Relaxed structures from a DFT study of these cases:
- an O vacancy with 2 Y in place of 2 Hf beside it near the interface of amorphous HfO2 on amorphous InGaZnO4
- an O vacancy near the interface of amorphous HfO2 on amorphous InGaZnO4

They can include metastable forms and reference structures, such as a clean host or a free molecule. Learned potentials proposed many of the starting structures, and made any amorphous part.

A periodic cell (Ga20Hf38In20O159Y2Zn20, charge -1, net moment 1 μB), relaxed in r2SCAN:
259
Lattice="11 0 0 0 11 0 0 0 26.3517" pbc="T T T"
O 7.901 1.058 0.045
O 6.066 8.415 0.091
In 1.731 9.343 0.215
O 5.199 0.102 0.471
O 4.365 5.741 0.461
Ga 0.883 4.365 0.72
O 3.432 8.288 0.691
In 9.545 2.183 0.893
O 10.399 5.633 0.907
Zn 5.246 2.045 0.996
O 0.208 8.001 1.111
O 7.629 9.792 1.534
Zn 6.988 7.507 1.576
O 7.185 5.434 1.695
In 4.845 9.58 1.818
In 9.7 9.593 1.845
O 0.749 10.318 1.834
In 1.888 1.058 1.912
O 0.767 2.863 1.986
O 1.846 5.383 1.994
Zn 7.276 0.614 2.051
O 3.67 2.158 2.191
Ga 8.995 5.532 2.237
In 3.635 6.617 2.248
O 6.654 2.437 2.332
O 8.793 7.476 2.297
Ga 0.635 6.781 2.448
O 9.271 0.866 2.632
O 9.234 3.679 2.634
O 5.376 7.765 2.777
O 3.2 10.451 2.831
Zn 2.942 3.778 2.875
Zn 6.204 4.212 2.909
O 1.962 7.836 3.126
O 4.507 4.864 3.446
O 5.846 10.877 3.372
O 10.458 5.948 3.644
Ga 1.599 9.625 3.559
Zn 4.229 0.941 3.709
Zn 8.16 2.46 3.844
In 0.102 3.865 3.791
O 10.343 9.31 3.908
O 1.223 0.637 4.083
O 7.673 6.008 4.515
In 9.137 7.621 4.509
In 10.193 0.391 4.586
O 1.992 4.004 4.569
In 5.804 7.215 4.751
Ga 6.844 10.398 4.811
O 3.678 6.815 4.884
O 6.757 3.293 4.985
O 7.313 8.677 4.967
O 8.167 0.7 5.201
O 10.176 2.646 5.177
O 3.728 1.744 5.375
O 2.063 9.436 5.411
In 3.661 4.801 5.52
Ga 7.262 4.82 5.862
Zn 5.42 2.172 6.043
In 2.021 0.619 6.074
Ga 2.993 7.997 6.069
O 5.952 0.102 6.272
O 5.638 5.615 6.285
O 9.914 7.519 6.467
O 10.961 10.731 6.471
O 4.763 8.461 6.639
Zn 0.398 8.787 6.762
Ga 10.617 3.049 6.931
Ga 7.727 0.973 7.066
O 1.827 7.397 7.338
O 0.061 4.766 7.391
O 8.333 4.884 7.358
Ga 4.871 10.132 7.415
O 3.274 4.434 7.52
O 0.993 1.918 7.563
Ga 9.747 6.094 7.573
O 6.465 2.252 7.656
Zn 5.552 6.968 7.699
O 3.131 10.689 7.673
O 9.185 2.157 7.752
Zn 1.745 5.574 8.044
O 8.452 10.566 8.004
In 10.39 0.359 8.412
O 7.179 7.267 8.67
O 0.592 9.497 8.797
In 7.772 3.467 8.896
O 5.759 10.405 8.963
Zn 2.062 2.223 9.099
Ga 4.184 4.512 9.209
O 4.437 6.431 9.154
In 7.538 9.199 9.242
Ga 2.374 9.97 9.243
O 10.18 6.648 9.326
Zn 5.469 1.334 9.416
O 3.946 2.648 9.515
O 6.064 4.498 9.911
O 2.347 5.339 10.025
Ga 10.87 8.3 10.041
O 3.637 8.895 10.012
O 2.156 0.456 10.228
O 7.113 1.965 10.243
O 10.071 0.889 10.361
In 6.263 6.597 10.521
Ga 3.113 7.097 10.459
O 8.915 3.943 10.613
O 9.264 9.036 10.558
Ga 9.557 5.651 10.778
O 1.343 2.687 10.873
O 1.383 7.856 10.992
O 6.46 8.746 11.05
Ga 4.887 9.775 11.174
O 5.015 0.607 11.273
In 8.306 0.723 11.341
Zn 0.638 0.741 11.516
In 3.388 1.833 11.553
Zn 6.703 3.366 11.636
Ga 1.632 4.341 11.563
O 8.117 6.412 11.662
O 4.486 6.726 11.749
O 10.961 5.19 11.853
O 3.435 3.932 12.072
In 8.573 8.485 12.509
O 0.513 10.047 12.527
In 9.725 3.303 12.67
O 7.831 2.18 12.88
Ga 4.308 5.297 12.857
Ga 1.137 8.355 12.884
O 4.247 9.417 12.886
O 7.895 10.502 12.912
O 6.037 4.541 13.014
O 10.719 1.554 13.205
O 10.405 7.651 13.208
O 2.667 1.047 13.332
O 2.218 6.821 13.407
O 1.198 3.824 13.528
Zn 7.451 5.881 13.568
Zn 5.601 8.505 13.765
O 7.252 7.738 13.881
Zn 10.397 10.636 13.925
Y 0.358 5.807 14.09
Zn 3.186 10.349 14.172
Hf 1.43 2.112 14.482
Hf 7.374 0.838 14.561
O 4.292 5.567 14.695
O 1.849 8.846 14.798
O 5.596 2.215 15.052
O 8.974 10.734 15.247
O 7.38 5.018 15.309
Hf 3.081 7.207 15.329
Hf 5.628 4.197 15.353
O 0.631 0.248 15.495
O 4.808 8.247 15.533
O 8.39 2.155 15.647
O 6.053 10.783 15.734
O 2.889 2.627 15.867
O 1.808 5.704 15.918
O 10.23 5.977 15.918
O 0.145 2.702 16.015
O 3.253 10.778 16.077
Y 9.153 4.157 16.275
Hf 9.941 1.075 16.486
Hf 4.517 1.225 16.531
Hf 1.315 9.708 16.73
O 7.562 7.769 16.966
Hf 6.029 9.081 17.008
O 10.822 8.233 17.148
O 2.463 7.92 17.205
O 5.488 4.378 17.32
Hf 0.576 6.352 17.394
Hf 1.766 3.308 17.526
O 10.945 4.318 17.774
O 10.343 10.565 17.785
O 5.9 1.533 18.021
O 8.24 4.646 18.123
O 5.171 7.528 18.105
Hf 9.044 8.665 18.148
O 9.354 1.966 18.256
O 3.503 2.283 18.28
Hf 6.785 6.131 18.253
O 7.581 10.085 18.277
O 2.152 10.278 18.416
O 4.934 10.079 18.522
O 2.165 5.108 18.609
O 1.048 1.937 18.747
Hf 3.532 8.543 19.042
Hf 5.242 3.256 19.143
Hf 9.804 3.752 19.337
O 8.143 7.207 19.335
O 10.596 6.193 19.361
Hf 9.86 0.416 19.632
Hf 6.305 0.277 19.675
Hf 2.61 0.839 19.708
O 5.826 5.309 19.787
O 1.695 7.791 19.761
O 10.025 9.099 19.932
O 6.86 2.54 20.17
O 4.601 1.293 20.389
Hf 1.39 5.774 20.352
O 8.161 0.072 20.678
O 0.595 0.2 20.689
O 8.697 4.763 20.661
O 4.273 7.637 20.726
O 3.011 9.946 20.659
O 9.75 2.159 20.758
O 4.201 3.831 20.814
O 0.411 4.058 20.763
Hf 9.285 6.669 20.996
Hf 0.834 9.136 21.069
O 2.308 2.027 21.397
O 6.012 9.977 21.45
Hf 4.665 5.747 21.61
Hf 7.46 3.598 21.755
O 0.164 7.083 21.794
Hf 0.42 2.264 21.875
O 7.931 7.862 21.889
O 2.54 5.932 21.992
Hf 4.137 2.35 22.333
O 6.512 5.271 22.333
Hf 4.209 9.24 22.278
Hf 7.92 9.818 22.329
O 2.115 8.697 22.64
O 10.091 9.601 22.553
O 4.043 0.244 22.857
O 6.159 2.429 22.903
O 8.964 5.73 22.952
O 5.105 7.431 23.147
O 8.701 2.958 23.226
O 4.159 4.307 23.229
O 0.638 0.838 23.469
O 0.41 3.415 23.539
Hf 1.535 6.971 23.454
Hf 7.244 6.791 23.612
O 8.529 0.2 23.939
O 7.289 8.84 24.093
O 3.271 2.143 24.313
Hf 9.714 4.423 24.341
Hf 10.393 10.457 24.357
O 6.129 0.334 24.578
Hf 7.34 2.001 24.567
O 0.095 6.039 24.625
O 3.953 9.293 24.552
O 2.95 6.342 24.712
Hf 4.132 0.267 24.88
O 5.883 5.853 24.914
O 0.601 8.66 24.876
Hf 1.215 2.081 25.02
Hf 4.016 4.366 25.194
O 8.444 6.428 25.343
Hf 4.56 7.428 25.348
O 8.262 3.615 25.61
O 5.585 3.09 25.743
Hf 7.262 10.043 25.787
O 10.793 0.835 25.922
O 10.754 3.37 25.936
Hf 10.148 7.308 25.868
O 9.3 9.305 25.895
O 2.273 3.706 26.026
O 2.384 0.413 26.122
Zn 6.874 4.839 26.243

A periodic cell (Ga20Hf38In20O159Y2Zn20, charge +2), relaxed in r2SCAN:
259
Lattice="11 0 0 0 11 0 0 0 26.3517" pbc="T T T"
O 7.849 1.095 0.092
O 5.997 8.442 0.206
In 1.662 9.335 0.284
O 4.301 5.699 0.432
O 5.157 0.1 0.475
Ga 0.752 4.35 0.736
O 10.178 5.542 0.665
O 3.376 8.279 0.679
Zn 5.163 2.038 1.041
In 9.498 2.134 0.991
O 0.14 7.883 1.116
O 7.615 9.845 1.564
O 7.08 5.426 1.699
Zn 6.836 7.454 1.696
In 1.787 1.055 1.929
In 9.625 9.451 1.923
In 4.804 9.579 1.855
O 0.657 10.262 1.89
O 0.605 2.818 1.96
O 1.704 5.373 2.009
Ga 8.92 5.508 2.143
Zn 7.222 0.617 2.197
O 3.557 2.19 2.208
In 3.569 6.566 2.201
O 8.668 7.426 2.315
O 6.544 2.425 2.356
O 9.148 3.689 2.624
Ga 0.607 6.824 2.577
O 9.187 0.911 2.778
O 3.155 10.526 2.752
Zn 2.912 3.813 2.949
O 5.214 7.743 2.867
Zn 6.173 4.189 3.003
O 1.981 7.845 3.147
O 5.765 10.849 3.441
O 4.463 4.905 3.483
O 10.36 5.921 3.602
Ga 1.692 9.647 3.593
Zn 4.177 0.998 3.74
In 10.991 3.825 3.804
Zn 8.185 2.414 3.93
O 10.159 9.176 3.974
O 1.15 0.544 4.142
O 1.878 3.922 4.591
O 7.449 5.886 4.568
In 8.939 7.502 4.597
In 10.132 0.221 4.676
In 5.555 7.017 4.83
Ga 6.678 10.246 4.907
O 6.732 3.126 5.043
O 7.089 8.507 5.023
O 3.447 6.584 5.123
O 10.058 2.585 5.184
O 8.095 0.464 5.294
O 2.342 9.474 5.343
O 3.673 1.813 5.445
In 3.495 4.553 5.72
Ga 7.137 4.679 5.928
In 2.013 0.476 6.138
Zn 5.423 1.984 6.135
Ga 2.849 7.932 6.168
O 5.455 5.328 6.417
O 5.756 10.938 6.351
O 9.704 7.396 6.575
O 10.973 10.528 6.56
O 4.651 8.253 6.771
Ga 10.562 3.013 6.925
Ga 7.786 0.834 7.104
Zn 0.11 8.636 7.085
O 8.286 4.748 7.346
O 10.992 4.731 7.411
O 0.929 1.822 7.512
O 1.676 7.446 7.483
Ga 4.712 9.943 7.52
O 6.539 2.07 7.718
O 9.226 2.008 7.781
O 3.037 4.206 7.807
Ga 9.621 5.998 7.757
Zn 5.356 6.74 7.801
O 2.974 10.503 7.822
O 8.459 10.473 8.12
Zn 1.605 5.586 8.165
In 10.411 0.307 8.492
Zn 2.191 2.537 8.727
O 7.04 7.05 8.726
In 7.864 3.361 8.913
O 5.742 10.166 9.018
O 0.345 9.427 9.088
In 7.497 8.971 9.163
O 4.066 2.221 9.268
O 4.362 6.06 9.312
Zn 5.718 1.133 9.411
Ga 4.358 4.133 9.373
Ga 2.211 9.654 9.368
O 9.96 6.705 9.472
O 3.716 8.617 9.759
O 6.179 4.267 9.873
O 1.816 5.621 10.135
O 9.42 3.978 10.158
O 7.261 1.91 10.371
O 10.152 0.878 10.542
Ga 3.073 6.967 10.463
Ga 10.663 8.224 10.508
O 2.319 0.029 10.571
O 1.379 2.634 10.577
In 6.207 6.312 10.567
O 8.944 9.361 10.665
Ga 4.806 9.614 10.946
O 1.537 8.101 11.012
Ga 9.599 5.631 11.067
O 6.316 8.455 11.149
O 3.703 3.876 11.217
O 5.222 0.357 11.289
In 8.232 0.415 11.345
In 3.519 1.599 11.313
Ga 1.736 4.249 11.345
Zn 0.734 0.244 11.544
In 10.254 2.71 11.635
Zn 6.987 3.361 11.823
O 7.804 5.442 11.771
O 4.341 6.505 11.907
O 9.936 7.27 12.027
O 10.954 4.665 12.173
In 8.281 8.522 12.527
O 3.721 9.165 12.613
O 0.344 9.722 12.701
O 8.411 2.189 12.788
Ga 4.071 4.875 12.827
Ga 1.812 8.585 12.838
O 0.477 1.612 13.093
O 5.772 4.172 13.177
Zn 5.168 7.878 13.217
O 8.067 10.526 13.182
O 2.321 3.959 13.281
O 3.369 1.076 13.379
Zn 7.231 5.72 13.594
O 1.966 6.901 13.656
O 6.978 7.584 13.721
Zn 10.864 10.843 14.106
Y 0.664 5.282 14.23
Zn 3.611 10.3 14.236
Hf 2.03 2.143 14.365
Hf 7.957 1.081 14.636
O 4.219 5.649 14.613
O 2.026 9.083 14.9
O 6.287 2.39 15.139
O 4.743 8.294 15.148
O 9.559 0.112 15.424
Hf 5.424 4.232 15.397
O 7.157 5.239 15.44
Hf 3.047 7.242 15.398
O 1.195 0.543 15.609
O 9.08 2.523 15.587
O 0.795 3.167 15.644
O 3.609 2.845 15.79
O 10.355 6.046 15.773
O 6.633 10.959 15.818
O 1.955 5.577 16.102
O 4.075 10.663 16.075
Y 8.949 4.504 16.35
Hf 5.095 1.308 16.374
Hf 5.745 9.231 16.642
Hf 10.577 1.573 16.662
Hf 1.233 9.776 16.785
O 7.469 8.268 16.857
O 10.726 8.345 17.124
O 2.302 7.952 17.208
Hf 2.025 3.684 17.375
O 5.483 4.549 17.399
Hf 0.553 6.474 17.41
O 10.948 4.36 17.7
O 4.964 7.571 17.795
O 10.543 10.792 17.819
Hf 8.969 9.009 18.008
O 5.875 1.658 18.108
O 1.161 1.99 18.13
Hf 6.595 6.341 18.235
O 2.383 10.412 18.246
O 9.469 2.228 18.308
O 8.207 4.893 18.327
O 3.447 2.702 18.482
O 2.123 5.37 18.648
O 5.206 10.001 18.573
O 7.987 10.658 18.591
Hf 3.527 8.661 19.015
O 8.063 7.495 19.148
Hf 5.241 3.427 19.179
O 10.547 6.243 19.296
Hf 9.825 4.035 19.365
Hf 9.575 0.647 19.605
Hf 2.556 1.06 19.559
O 1.642 7.988 19.723
Hf 6.264 0.331 19.798
O 5.751 5.572 19.796
O 9.981 9.075 19.931
O 6.878 2.693 20.168
O 4.554 1.376 20.373
Hf 1.345 5.954 20.397
O 0.457 0.417 20.513
O 2.925 10.123 20.607
O 0.446 4.154 20.7
O 4.221 7.77 20.677
O 9.588 2.452 20.82
Hf 9.328 7.26 20.762
O 4.257 3.932 20.87
O 8.692 5.146 20.931
O 8.073 0.323 20.98
Hf 0.858 9.352 21.046
O 2.245 2.137 21.319
O 5.948 10.044 21.48
Hf 4.63 5.833 21.644
O 0.188 7.273 21.731
Hf 7.475 3.542 21.827
Hf 0.353 2.345 21.868
O 7.86 7.972 21.898
O 2.532 6.056 21.993
Hf 4.075 2.41 22.332
O 6.512 5.265 22.348
O 9.143 5.565 22.302
Hf 4.134 9.343 22.26
O 9.992 9.652 22.549
Hf 7.825 9.95 22.464
O 2.067 8.857 22.627
O 3.984 0.321 22.861
O 6.128 2.478 22.896
O 5.039 7.446 23.088
O 4.102 4.366 23.249
O 0.557 0.85 23.422
O 8.657 2.994 23.376
O 0.383 3.426 23.541
Hf 7.102 6.866 23.511
Hf 1.515 7.092 23.461
O 8.478 0.195 24.063
O 7.111 8.864 24.147
O 3.206 2.189 24.324
Hf 10.343 10.458 24.384
Hf 9.683 4.408 24.487
O 0.091 6.05 24.499
O 3.96 9.326 24.512
O 6.079 0.391 24.592
Hf 7.247 2.079 24.69
O 2.913 6.409 24.707
O 8.596 6.309 24.802
Hf 4.084 0.296 24.901
O 0.578 8.649 24.893
Hf 1.153 2.049 25.005
O 5.909 5.997 24.961
Hf 3.86 4.377 25.2
Hf 4.533 7.482 25.361
O 8.154 3.689 25.713
O 5.476 3.109 25.75
Hf 10.122 7.301 25.783
O 10.766 0.772 25.937
O 10.653 3.28 25.91
O 9.217 9.207 25.865
Hf 7.196 10.084 25.852
O 2.13 3.726 26.016
O 2.331 0.402 26.123
Zn 6.645 4.794 26.301

A periodic cell (Ga20Hf38In20O159Y2Zn20), relaxed in r2SCAN:
259
Lattice="11 0 0 0 11 0 0 0 26.3517" pbc="T T T"
O 7.893 1.03 0.049
O 6.076 8.402 0.085
In 1.733 9.333 0.222
O 5.195 0.1 0.477
O 4.395 5.719 0.463
Ga 0.902 4.377 0.711
O 3.442 8.282 0.693
In 9.524 2.197 0.873
O 10.406 5.633 0.919
Zn 5.248 2.038 0.986
O 0.221 8.001 1.122
O 7.635 9.782 1.542
Zn 7.021 7.54 1.574
O 7.213 5.461 1.684
In 4.842 9.592 1.824
In 9.714 9.606 1.847
O 0.759 10.329 1.848
In 1.897 1.073 1.902
Zn 7.275 0.611 2.043
O 0.816 2.899 2.004
O 1.866 5.418 1.973
O 3.685 2.175 2.189
In 3.646 6.638 2.218
O 6.656 2.45 2.327
Ga 9.014 5.55 2.263
O 8.819 7.498 2.314
Ga 0.658 6.8 2.467
O 9.262 0.892 2.638
O 9.248 3.693 2.64
Zn 2.928 3.795 2.848
Zn 6.188 4.234 2.825
O 5.392 7.779 2.756
O 3.206 10.475 2.841
O 1.976 7.86 3.16
O 4.518 4.897 3.422
O 5.858 10.893 3.387
Ga 1.605 9.656 3.571
Zn 4.239 0.964 3.708
O 10.481 5.969 3.662
Zn 8.15 2.483 3.822
In 0.115 3.88 3.793
O 10.367 9.351 3.931
O 1.224 0.693 4.087
O 7.716 6.036 4.488
In 9.166 7.66 4.513
In 10.199 0.435 4.59
O 2.008 4.057 4.561
In 5.844 7.243 4.708
Ga 6.859 10.432 4.828
O 3.725 6.885 4.909
O 6.78 3.305 5.009
O 7.33 8.708 4.991
O 8.187 0.727 5.235
O 10.177 2.688 5.194
O 3.741 1.79 5.367
O 2.087 9.523 5.431
In 3.71 4.848 5.454
Ga 7.293 4.853 5.83
Zn 5.429 2.221 6.037
In 2.018 0.72 6.077
Ga 3.034 8.085 6.072
O 5.981 0.166 6.289
O 5.684 5.672 6.264
O 9.928 7.61 6.485
O 10.977 10.817 6.506
O 4.772 8.583 6.663
Zn 0.421 8.887 6.733
Ga 10.58 3.135 6.934
Ga 7.709 1.03 7.088
O 8.348 4.938 7.337
O 1.833 7.515 7.335
O 3.303 4.473 7.443
O 0.049 4.855 7.361
Ga 4.878 10.239 7.45
O 0.96 2.019 7.606
Ga 9.726 6.177 7.572
Zn 5.669 7.085 7.617
O 6.421 2.296 7.703
O 3.159 10.877 7.72
O 9.16 2.242 7.79
Zn 1.761 5.65 7.848
O 8.48 10.68 8.085
In 10.405 0.491 8.449
O 7.254 7.333 8.66
In 7.73 3.562 8.884
O 0.625 9.665 8.892
O 4.456 6.603 9.017
O 5.795 10.524 8.983
Ga 4.231 4.66 9.074
Zn 1.955 2.444 9.169
In 7.545 9.268 9.234
O 10.147 6.723 9.331
Ga 2.399 10.219 9.288
Zn 5.42 1.466 9.447
O 3.842 2.861 9.648
O 6.057 4.635 9.745
O 2.381 5.496 9.813
Ga 10.879 8.35 9.994
O 3.605 9.09 10.058
O 2.089 0.722 10.283
O 7.067 2.113 10.303
Ga 3.155 7.251 10.28
O 10.067 0.967 10.477
In 6.234 6.658 10.483
O 8.956 4.034 10.585
O 9.302 9.121 10.603
O 0.918 3.059 10.773
Ga 9.521 5.755 10.809
O 1.387 7.826 10.925
O 6.449 8.788 11.011
Ga 1.537 4.704 11.242
O 4.932 0.716 11.253
In 8.195 0.735 11.31
Ga 4.908 9.863 11.255
Zn 0.649 0.392 11.553
In 3.382 2.041 11.633
O 4.413 6.723 11.609
O 8.069 6.466 11.696
Zn 6.859 3.423 11.783
O 10.981 5.49 11.885
In 10.152 2.93 12.069
O 2.96 4.096 12.289
In 8.443 8.54 12.482
O 1.318 10.047 12.746
O 8.121 2.267 12.841
Ga 1.362 8.244 12.805
O 7.631 10.53 12.822
O 5.839 4.573 12.895
Ga 4.063 5.447 12.87
O 4.29 9.509 12.949
O 10.8 1.192 13.14
O 10.468 8.118 13.289
O 2.699 1.354 13.405
O 2.315 6.707 13.373
Zn 7.14 6.01 13.577
O 0.138 3.698 13.857
O 7.163 7.843 13.892
Zn 10.628 10.144 13.992
Zn 2.968 10.453 13.987
Y 0.312 5.89 14.136
Zn 5.677 8.99 14.107
Hf 7.395 0.773 14.531
Hf 1.171 2.029 14.518
O 4.321 5.533 14.72
O 1.82 8.623 14.919
O 5.553 2.126 15.002
O 7.439 4.835 15.078
O 9.004 10.635 15.095
Hf 5.646 4.116 15.292
Hf 3.129 7.146 15.435
O 0.618 0.112 15.482
O 6.129 10.57 15.584
O 8.334 2.021 15.735
O 4.826 8.176 15.652
O 2.74 2.561 15.878
O 1.766 5.636 15.871
O 10.181 5.949 15.914
O 3.249 10.718 15.949
O 0.09 2.454 16.217
Y 9.211 4.032 16.167
Hf 9.859 0.87 16.515
Hf 4.381 1.224 16.476
Hf 1.357 9.603 16.76
O 7.605 7.653 16.986
Hf 6.094 8.986 17.081
O 10.854 8.148 17.158
O 5.516 4.273 17.257
O 2.494 7.795 17.295
Hf 0.569 6.259 17.402
Hf 1.708 3.198 17.584
O 10.902 4.251 17.759
O 10.409 10.443 17.823
O 5.816 1.398 17.96
O 8.252 4.52 18.027
O 5.221 7.411 18.14
Hf 9.093 8.542 18.189
O 7.667 10.01 18.249
O 9.311 1.796 18.3
O 3.467 2.206 18.265
Hf 6.819 6.021 18.263
O 2.264 10.24 18.382
O 2.126 5.038 18.599
O 5.015 9.93 18.598
O 1.017 1.886 18.875
Hf 5.237 3.157 19.115
Hf 3.577 8.446 19.084
Hf 9.752 3.614 19.298
O 10.603 6.197 19.34
O 8.132 7.11 19.361
Hf 6.308 0.208 19.68
Hf 9.871 0.31 19.671
Hf 2.606 0.757 19.75
O 5.843 5.175 19.769
O 1.722 7.737 19.804
O 10.027 9.011 19.973
O 6.863 2.446 20.124
O 4.601 1.224 20.377
Hf 1.373 5.716 20.355
O 8.682 4.679 20.609
O 0.625 0.102 20.71
O 0.359 4.014 20.741
O 3.028 9.87 20.678
O 8.156 10.99 20.683
O 9.733 2.067 20.788
O 4.2 3.751 20.797
O 4.301 7.545 20.754
Hf 9.293 6.585 21.001
Hf 0.847 9.055 21.111
O 2.311 1.977 21.422
O 6.016 9.923 21.467
Hf 4.67 5.651 21.604
Hf 7.458 3.524 21.73
O 0.172 7.009 21.807
Hf 0.42 2.235 21.87
O 7.954 7.806 21.891
O 2.538 5.845 21.991
Hf 4.138 2.295 22.339
O 6.527 5.21 22.316
Hf 4.227 9.187 22.302
Hf 7.933 9.76 22.344
O 10.099 9.556 22.576
O 2.135 8.621 22.668
O 4.043 0.198 22.862
O 6.163 2.363 22.876
O 8.976 5.666 22.927
O 8.676 2.936 23.241
O 4.181 4.256 23.224
O 5.129 7.389 23.166
O 0.634 0.816 23.476
O 0.405 3.39 23.53
Hf 1.556 6.891 23.459
Hf 7.252 6.744 23.596
O 8.528 0.153 23.955
O 7.307 8.786 24.101
O 3.277 2.107 24.316
Hf 9.718 4.394 24.345
Hf 10.399 10.432 24.369
O 6.13 0.294 24.578
Hf 7.323 1.974 24.575
O 0.107 6.004 24.641
O 3.965 9.258 24.558
O 2.981 6.292 24.714
Hf 4.133 0.233 24.884
O 5.901 5.805 24.909
O 0.605 8.635 24.892
Hf 1.22 2.063 25.02
Hf 4.043 4.338 25.194
O 8.471 6.371 25.32
Hf 4.585 7.398 25.346
O 8.29 3.566 25.645
O 5.609 3.048 25.718
Hf 7.278 10.016 25.781
O 10.791 0.83 25.932
O 10.78 3.365 25.942
Hf 10.163 7.285 25.877
O 9.307 9.279 25.911
O 2.294 3.689 26.026
O 2.385 0.395 26.127
Zn 6.941 4.853 26.231
